Relaxed surfaces of Al5Mn4Sn (P4/nmm)

Miller indices refer to the conventional cell with roughly a = 3.9 Å, c = 20.1 Å. A slab's termination, or an adsorbate's site, needn't be the most stable one. Unless it was free, the lattice is the bulk crystal's, which may come from another functional.

A (001) slab (10 Al, 8 Mn and 2 Sn atoms), relaxed in RPBE:
20
Lattice="3.9381 0 0 0 3.9381 0 0 0 32.8296" pbc="T T F"
Sn 1.969 0 7.168
Al 0 0 9.397
Al 1.969 1.969 9.397
Mn 1.969 0 11.153
Mn 0 1.969 11.168
Al 0 0 12.908
Al 1.969 1.969 12.908
Mn 0 1.969 14.645
Mn 1.969 0 14.668
Al 0 0 16.415
Al 1.969 1.969 16.415
Mn 1.969 0 18.184
Mn 0 1.969 18.161
Al 0 0 19.921
Al 1.969 1.969 19.921
Mn 1.969 0 21.662
Mn 0 1.969 21.676
Al 0 0 23.433
Al 1.969 1.969 23.433
Sn 0 1.969 25.661

A (001) slab with Cl added as an adsorbate (20 Al, 1 Cl, 16 Mn and 4 Sn atoms, net moment 0.3 μB), relaxed in RPBE with the first 34 atoms held:
41
Lattice="3.9381 3.9381 0 -3.9381 3.9381 0 0 0 32.8296" pbc="T T F"
Sn -1.969 3.938 5.918
Sn 1.969 3.938 5.918
Al 0 0 8.147
Al -1.969 1.969 8.147
Al 1.969 1.969 8.147
Al 0 3.938 8.147
Mn 0 1.969 9.918
Mn -1.969 3.938 9.903
Mn 1.969 3.938 9.903
Mn 0 5.907 9.918
Al 0 0 11.658
Al -1.969 1.969 11.658
Al 1.969 1.969 11.658
Al 0 3.938 11.658
Mn 0 1.969 13.395
Mn -1.969 3.938 13.418
Mn 1.969 3.938 13.418
Mn 0 5.907 13.395
Al 0 0 15.165
Al -1.969 1.969 15.165
Al 1.969 1.969 15.165
Al 0 3.938 15.165
Mn 0 1.969 16.911
Mn -1.969 3.938 16.934
Mn 1.969 3.938 16.934
Mn 0 5.907 16.911
Al 0 0 18.671
Al -1.969 1.969 18.671
Al 1.969 1.969 18.671
Al 0 3.938 18.671
Mn 0 1.969 20.426
Mn -1.969 3.938 20.412
Mn 1.969 3.938 20.412
Mn 0 5.907 20.426
Al 0 0.006 22.143
Al -1.964 1.969 22.143
Al 1.963 1.969 22.142
Al 0 3.932 22.142
Sn 0.001 5.908 24.313
Sn -0.001 1.968 24.396
Cl 0.012 5.919 26.74
